Relaxed structures: F-43m AlAs(110) on I4mm Pb2ZrTiO6(110) [perovskite (100)]

3 cells of AlAs(110) on 2 of Pb2ZrTiO6(110), with [001] along [1-11]; the film is strained by +2.2% and −4.4% in the plane and +0.1% along its normal. The learned potential PET-MAD placed the film on the substrate, for up to three pairs of terminations. DFT then relaxed up to 6 Å on each side of the interface, with the rest of the substrate held and the rest of the film rigid, and the same atoms of each slab alone.

The interface (27 Al, 27 As, 60 O, 20 Pb, 10 Ti and 10 Zr atoms), relaxed in r2SCAN+rVV10:
154
Lattice="5.7721 0 0 -0.3536 11.5387 0 0 0 50.4" pbc="T T F"
Pb 1.294 1.429 6.907
O 4.803 1.557 6.88
Pb 1.118 7.198 6.907
O 4.627 7.326 6.88
O 1.717 3.702 7.01
Pb 4.093 3.868 6.982
O 1.54 9.471 7.01
Pb 3.916 9.637 6.982
Ti 1.471 4.09 8.833
O -0.027 5.159 8.774
O 2.817 5.53 8.796
Ti 1.294 9.86 8.833
O -0.204 10.928 8.774
O 2.641 11.3 8.796
Zr 4.496 1.132 8.874
O 3.432 2.859 8.932
Zr 4.319 6.901 8.874
O 3.255 8.628 8.932
O 0.627 2.264 8.975
O 0.45 8.033 8.975
O 1.743 3.917 10.842
O 1.566 9.687 10.842
Pb 4.185 4.1 10.936
Pb 4.008 9.869 10.936
O 4.72 1.108 10.964
Pb 1.432 1.331 10.991
O 4.543 6.878 10.964
Pb 1.256 7.1 10.991
Ti 4.495 1.239 12.921
O 0.276 2.449 12.921
O 3.178 2.515 12.921
Zr 1.508 4.136 12.921
O 3.156 5.418 12.921
O 0.105 5.496 12.921
Ti 4.318 7.008 12.921
O 0.1 8.218 12.921
O 3.002 8.285 12.921
Zr 1.331 9.905 12.921
O 2.979 11.188 12.921
O -0.072 11.265 12.921
O 4.691 1.049 14.871
Pb 1.448 1.395 14.93
Pb 4.246 4.279 14.93
O 4.514 6.818 14.871
Pb 1.271 7.164 14.93
Pb 4.069 10.049 14.93
O 1.716 3.934 14.989
O 1.539 9.703 14.989
Zr 4.482 1.251 16.939
O 0.358 2.534 16.939
O 3.08 2.611 16.939
Ti 1.52 4.124 16.939
O 3.074 5.334 16.939
O 0.204 5.4 16.939
Zr 4.305 7.021 16.939
O 0.182 8.303 16.939
O 2.903 8.38 16.939
Ti 1.343 9.893 16.939
O 2.897 11.103 16.939
O 0.027 11.169 16.939
Pb 1.448 1.395 18.949
O 1.716 3.934 18.89
Pb 4.246 4.279 18.949
Pb 1.271 7.164 18.949
O 1.539 9.703 18.89
Pb 4.069 10.049 18.949
O 4.691 1.049 19.007
O 4.514 6.818 19.007
O 0.24 2.469 20.753
O 0.028 8.319 20.827
Zr 1.513 4.154 20.923
Ti 4.582 1.243 20.969
O 3.15 2.431 21.049
O 3.12 5.442 20.97
O 0.116 5.52 20.952
Ti 4.334 7.058 21.004
O 2.936 8.286 21.004
Zr 1.396 9.884 20.967
O 0 11.308 20.965
O 3.047 11.172 21.07
Pb 1.661 1.276 22.85
Pb 4.405 4.191 22.817
O 1.213 3.568 22.928
O 4.576 7.021 22.889
Pb 1.354 7.171 22.943
Pb 4.427 10.079 22.942
O 4.963 1.167 23.03
O 1.176 9.771 23.109
O 2.737 5.436 24.061
O 2.839 8.309 24.532
O 3.146 2.782 24.571
O -0.041 5.248 24.608
Ti 1.456 4.236 24.651
O 3.118 11.212 24.707
Zr 4.127 6.812 24.946
Ti 1.853 9.965 24.929
Zr 4.477 1.526 25.079
O 0.415 10.974 25.641
O 0.35 2.738 25.703
O -0.113 7.655 25.836
As 2.433 5.361 27.083
Al 1.152 3.126 27.3
Al 0.887 7.337 27.253
As 2.836 1.418 27.389
As 2.398 9.191 27.392
Al 0.925 11.096 27.372
As 5.451 3.416 29.238
Al 3.822 5.261 29.164
As 5.269 7.199 29.262
Al 3.819 9.144 29.322
As 5.219 11.104 29.312
Al 4.063 1.448 29.422
As 2.584 1.487 31.342
Al 1.063 3.395 31.275
As 2.513 5.312 31.253
Al 0.937 7.181 31.26
As 2.374 9.135 31.299
Al 0.866 11.039 31.299
Al 4.024 1.436 33.291
As 5.441 3.386 33.291
Al 3.906 5.282 33.291
As 5.323 7.232 33.291
Al 3.789 9.129 33.291
As 5.205 11.079 33.291
As 2.614 1.463 35.296
Al 1.079 3.359 35.296
As 2.496 5.309 35.296
Al 0.962 7.205 35.296
As 2.378 9.155 35.296
Al 0.844 11.052 35.296
Al 4.024 1.436 37.302
As 5.441 3.386 37.302
Al 3.906 5.282 37.302
As 5.323 7.232 37.302
Al 3.789 9.129 37.302
As 5.205 11.079 37.302
As 2.643 1.462 39.326
Al 1.096 3.357 39.283
As 2.525 5.308 39.326
Al 0.978 7.203 39.283
As 2.407 9.154 39.326
Al 0.86 11.049 39.283
As 5.434 3.394 41.282
As 5.316 7.24 41.282
As 5.198 11.086 41.282
Al 4.007 1.444 41.407
Al 3.889 5.291 41.407
Al 3.771 9.137 41.407
Al 1.523 3.375 42.823
Al 1.405 7.221 42.823
Al 1.287 11.068 42.823
As 2.786 1.483 43.534
As 2.668 5.329 43.534
As 2.55 9.175 43.534

The strained slab of F-43m AlAs(110) alone (27 Al and 27 As atoms), relaxed in r2SCAN+rVV10:
54
Lattice="5.7721 0 0 -0.3536 11.5387 0 0 0 30.24" pbc="T T F"
As 2.757 1.493 6.872
As 2.639 5.339 6.872
As 2.521 9.185 6.872
Al 1.482 3.386 7.58
Al 1.364 7.232 7.58
Al 1.246 11.078 7.58
Al 3.975 1.457 9.007
Al 3.857 5.304 9.007
Al 3.739 9.15 9.007
As 5.401 3.409 9.124
As 5.283 7.255 9.124
As 5.165 11.101 9.124
As 2.611 1.479 11.084
Al 1.061 3.373 11.129
As 2.493 5.325 11.084
Al 0.943 7.219 11.129
As 2.375 9.171 11.084
Al 0.826 11.065 11.129
Al 3.995 1.451 13.112
As 5.411 3.401 13.112
Al 3.877 5.297 13.112
As 5.293 7.247 13.112
Al 3.759 9.144 13.112
As 5.176 11.094 13.112
As 2.584 1.478 15.118
Al 1.05 3.374 15.118
As 2.466 5.324 15.118
Al 0.932 7.22 15.118
As 2.348 9.17 15.118
Al 0.814 11.067 15.118
Al 3.995 1.451 17.123
As 5.411 3.401 17.123
Al 3.877 5.297 17.123
As 5.293 7.247 17.123
Al 3.759 9.144 17.123
As 5.176 11.094 17.123
As 2.614 1.477 19.147
Al 1.066 3.372 19.104
As 2.496 5.323 19.147
Al 0.949 7.218 19.104
As 2.378 9.169 19.147
Al 0.831 11.064 19.104
As 5.404 3.409 21.104
As 5.286 7.255 21.104
As 5.168 11.101 21.104
Al 3.977 1.459 21.228
Al 3.859 5.306 21.228
Al 3.741 9.152 21.228
Al 1.493 3.39 22.644
Al 1.375 7.236 22.644
Al 1.258 11.083 22.644
As 2.757 1.498 23.356
As 2.639 5.344 23.356
As 2.521 9.19 23.356

The interface (27 Al, 27 As, 60 O, 20 Pb, 10 Ti and 10 Zr atoms), relaxed in r2SCAN+rVV10:
154
Lattice="5.7721 0 0 -0.3536 11.5387 0 0 0 50.4" pbc="T T F"
O 0.216 2.483 6.896
O 3.113 5.479 6.904
O 0.039 8.253 6.896
O 2.937 11.248 6.904
O 3.178 2.519 6.983
Zr 1.514 4.131 6.979
O 0.097 5.491 6.96
O 3.001 8.288 6.983
Zr 1.337 9.9 6.979
O -0.08 11.26 6.96
Ti 4.5 1.241 7.08
Ti 4.323 7.011 7.08
Pb 4.305 4.229 8.747
Pb 4.128 9.998 8.747
Pb 1.519 1.359 8.772
Pb 1.342 7.129 8.772
O 4.66 1.079 8.875
O 1.671 3.965 8.927
O 4.483 6.848 8.875
O 1.494 9.734 8.927
O 0.354 2.541 10.945
O 3.076 2.591 10.907
Ti 1.515 4.126 10.947
O 3.079 5.32 10.941
O 0.221 5.396 10.931
O 0.177 8.31 10.945
O 2.899 8.36 10.907
Ti 1.338 9.896 10.947
O 2.903 11.089 10.941
O 0.044 11.165 10.931
Zr 4.483 1.246 10.956
Zr 4.306 7.015 10.956
Pb 1.448 1.395 12.931
O 1.716 3.934 12.872
Pb 4.246 4.279 12.931
Pb 1.271 7.164 12.931
O 1.539 9.703 12.872
Pb 4.069 10.049 12.931
O 4.691 1.049 12.99
O 4.514 6.818 12.99
Ti 4.495 1.239 14.94
O 0.276 2.449 14.94
O 3.178 2.515 14.94
Zr 1.508 4.136 14.94
O 3.156 5.418 14.94
O 0.105 5.496 14.94
Ti 4.318 7.008 14.94
O 0.1 8.218 14.94
O 3.002 8.285 14.94
Zr 1.331 9.905 14.94
O 2.979 11.188 14.94
O -0.072 11.265 14.94
O 4.691 1.049 16.891
Pb 1.448 1.395 16.95
Pb 4.246 4.279 16.95
O 4.514 6.818 16.891
Pb 1.271 7.164 16.95
Pb 4.069 10.049 16.95
O 1.716 3.934 17.008
O 1.539 9.703 17.008
Zr 4.482 1.251 18.959
O 0.358 2.534 18.959
O 3.08 2.611 18.959
Ti 1.52 4.124 18.959
O 3.074 5.334 18.959
O 0.204 5.4 18.959
Zr 4.305 7.021 18.959
O 0.182 8.303 18.959
O 2.903 8.38 18.959
Ti 1.343 9.893 18.959
O 2.897 11.103 18.959
O 0.027 11.169 18.959
Pb 1.508 1.394 20.864
O 1.642 3.992 20.909
Pb 4.321 4.312 20.95
Pb 1.234 7.141 20.948
O 1.407 9.674 20.949
O 4.802 0.948 20.955
O 4.6 6.813 21.048
Pb 4.179 10.088 20.968
O 3.158 2.51 22.679
O 2.977 11.16 22.771
Ti 4.547 1.293 22.918
O 0.252 2.508 22.904
O 3.22 5.359 22.881
Zr 1.636 4.062 22.973
O 2.89 8.266 23.03
Zr 1.428 9.847 22.993
O 0.269 5.476 23.148
Ti 4.235 7.046 23.061
O 0.037 8.271 23.146
O -0.045 11.234 23.085
Pb 1.807 1.183 24.58
O 4.253 1.127 24.701
O 4.41 6.656 24.842
Pb 4.429 4.283 24.901
Pb 0.937 6.988 24.955
Pb 4.271 10.429 25.015
O 2.049 3.658 25.281
O 1.866 10.288 25.325
Al 1.634 3.218 26.995
Al 1.413 10.54 27.054
As 0.426 1.052 27.178
As -0.063 8.682 27.328
As 0.103 4.995 27.402
Al 1.259 6.91 28.125
Al 4.759 1.1 29.142
As 3.127 2.951 29.065
As 2.923 10.704 29.092
Al 4.545 4.844 29.398
Al 4.457 8.87 29.373
As 3.159 6.84 29.496
As 0.319 1.061 31.235
Al 1.812 2.965 31.197
Al 1.579 10.756 31.201
As 0.261 4.862 31.322
As 0.148 8.803 31.319
Al 1.603 6.861 31.376
Al 4.719 1.09 33.282
As 3.185 2.987 33.282
Al 4.601 4.937 33.282
As 3.067 6.833 33.282
Al 4.484 8.783 33.282
As 2.949 10.679 33.282
As 0.358 1.063 35.287
Al 1.774 3.013 35.288
As 0.24 4.91 35.287
Al 1.657 6.86 35.288
As 0.122 8.756 35.287
Al 1.539 10.706 35.288
Al 4.719 1.09 37.293
As 3.185 2.987 37.293
Al 4.601 4.937 37.293
As 3.067 6.833 37.293
Al 4.484 8.783 37.293
As 2.949 10.679 37.293
As 0.329 1.065 39.317
Al 1.758 3.016 39.274
As 0.211 4.911 39.317
Al 1.64 6.862 39.274
As 0.093 8.757 39.317
Al 1.522 10.708 39.274
As 3.192 2.979 41.274
As 3.074 6.825 41.274
As 2.956 10.671 41.274
Al 4.737 1.082 41.398
Al 4.619 4.928 41.398
Al 4.502 8.775 41.398
Al 1.331 2.998 42.814
Al 1.213 6.844 42.814
Al 1.095 10.69 42.814
As 0.185 1.044 43.525
As 0.068 4.89 43.525
As -0.05 8.736 43.525
